Relaxed surfaces of Na2Th8N18C5 (R-3m)

Miller indices refer to the conventional cell with roughly a = 4.0 Å, c = 116.8 Å. A slab's termination, or an adsorbate's site, needn't be the most stable one. Unless it was free, the lattice is the bulk crystal's, which may come from another functional.

A (0001) slab (5 C, 18 N, 2 Na and 8 Th atoms), relaxed in r2SCAN:
33
Lattice="3.9781 0 0 -1.989 3.4451 0 0 0 52.5332" pbc="T T F"
Na 0 0 7.853
N 0 2.297 8.208
C 0 2.297 9.435
N 0 2.297 10.673
Th 1.989 1.148 12.184
N 0 0 12.767
N 1.989 1.148 14.542
Th 0 0 15.125
N 0 2.297 16.629
C 0 2.297 17.858
N 0 2.297 19.087
Th 0 0 20.594
N 1.989 1.148 21.178
N 0 0 22.951
Th 1.989 1.148 23.535
N 0 2.297 25.037
C 0 2.297 26.267
N 0 2.297 27.496
Th 0 0 28.998
N 1.989 1.148 29.582
N 0 0 31.355
Th 1.989 1.148 31.939
N 0 2.297 33.446
C 0 2.297 34.675
N 0 2.297 35.905
Th 1.989 1.148 37.409
N 0 0 37.991
N 1.989 1.148 39.766
Th 0 0 40.349
N 0 2.297 41.86
C 0 2.297 43.098
N 0 2.297 44.326
Na 1.989 1.148 44.68

A (0001) slab (10 C, 36 N, 4 Na and 16 Th atoms), relaxed in r2SCAN with the first 34 atoms held:
66
Lattice="3.9781 0 0 -1.989 3.4451 0 0 0 91.4453" pbc="T T F"
C 0 2.297 26.267
N 0 2.297 27.495
Th 0 0 28.993
N 1.989 1.148 29.577
N 0 0 31.351
Th 1.989 1.148 31.934
N 0 2.297 33.436
C 0 2.297 34.665
N 0 2.297 35.893
Th 1.989 1.148 37.395
N 0 0 37.978
N 1.989 1.148 39.752
Th 0 0 40.336
N 0 2.297 41.843
C 0 2.297 43.079
N 0 2.297 44.304
Na 1.989 1.148 44.723
Na 0 2.297 46.722
N 1.989 1.148 47.142
C 1.989 1.148 48.367
N 1.989 1.148 49.603
Th 0 0 51.109
N 0 2.297 51.693
N 0 0 53.467
Th 0 2.297 54.05
N 1.989 1.148 55.552
C 1.989 1.148 56.781
N 1.989 1.148 58.009
Th 0 2.297 59.511
N 0 0 60.094
N 0 2.297 61.868
Th 0 0 62.452
N 1.989 1.148 63.95
C 1.989 1.148 65.179
Na 0 0 7.853
N 0 2.297 8.208
C 0 2.297 9.435
N 0 2.297 10.673
Th 1.989 1.148 12.184
N 0 0 12.767
N 1.989 1.148 14.542
Th 0 0 15.125
N 0 2.297 16.629
C 0 2.297 17.858
N 0 2.297 19.087
Th 0 0 20.594
N 1.989 1.148 21.178
N 0 0 22.951
Th 1.989 1.148 23.535
N 0 2.297 25.037
N 1.989 1.148 66.408
Th 0 2.297 67.91
N 0 0 68.494
N 0 2.297 70.267
Th 0 0 70.851
N 1.989 1.148 72.358
C 1.989 1.148 73.588
N 1.989 1.148 74.817
Th 0 0 76.321
N 0 2.297 76.904
N 0 0 78.678
Th 0 2.297 79.262
N 1.989 1.148 80.772
C 1.989 1.148 82.011
N 1.989 1.148 83.238
Na 0 0 83.592
